Relaxed structures: Fm-3m Li2S(111) on Fd-3m Ge(111)

1 cell of Li2S(111) on 1 of Ge(111), with [1-10] along [10-1]; the film is strained by +0.0% and +0.0% in the plane and +0.1% along its normal. The learned potential PET-MAD placed the film on the substrate, for up to three pairs of terminations. DFT then relaxed up to 6 Å on each side of the interface, with the rest of the substrate held and the rest of the film rigid, and the same atoms of each slab alone.

The interface (14 Ge, 1 H, 12 Li and 6 S atoms), relaxed in r2SCAN+rVV10:
33
Lattice="4.0008 0 0 -2.0004 3.4648 0 0 0 56" pbc="T T F"
H 2.011 1.156 7.039
Ge 2.009 1.157 8.581
Ge 0.008 2.312 9.36
Ge 0.007 2.311 11.805
Ge 0.007 0.001 12.627
Ge 0 0 15.076
Ge 2 1.155 15.893
Ge 2 1.155 18.343
Ge 0 2.31 19.16
Ge 0 2.31 21.61
Ge 0 0 22.426
Ge -1.994 3.458 24.886
Ge 2.004 1.15 25.698
Ge 1.997 1.152 28.162
Ge -0.009 2.31 28.975
Li 1.971 1.154 31.148
S 1.972 3.464 31.927
Li -0.027 2.308 32.741
Li 1.975 3.461 34.39
S -0.025 2.306 35.209
Li 1.976 1.151 36.028
Li -0.024 2.305 37.664
S 1.976 1.151 38.482
Li 1.976 3.46 39.3
Li 1.976 1.151 40.935
S 1.976 3.46 41.753
Li -0.024 2.305 42.571
Li 1.976 3.46 44.206
S -0.026 2.305 45.006
Li 1.974 1.149 45.835
Li -0.019 2.31 47.446
S 1.978 1.151 48.3
Li 1.978 3.461 48.966

The strained slab of Fm-3m Li2S(111) alone (12 Li and 6 S atoms), relaxed in r2SCAN+rVV10:
18
Lattice="4.0008 0 0 -2.0004 3.4648 0 0 0 30.72" pbc="T T F"
Li 1.987 1.145 6.52
S 1.987 3.456 7.178
Li -0.012 2.298 8.022
Li 1.987 3.457 9.636
S -0.013 2.301 10.462
Li 1.987 1.145 11.262
Li -0.013 2.3 12.898
S 1.987 1.145 13.716
Li 1.987 3.454 14.533
Li 1.987 1.145 16.169
S 1.987 3.454 16.987
Li -0.013 2.3 17.805
Li 1.987 3.454 19.44
S -0.015 2.299 20.24
Li 1.986 1.143 21.069
Li -0.008 2.304 22.679
S 1.989 1.145 23.534
Li 1.989 3.455 24.2
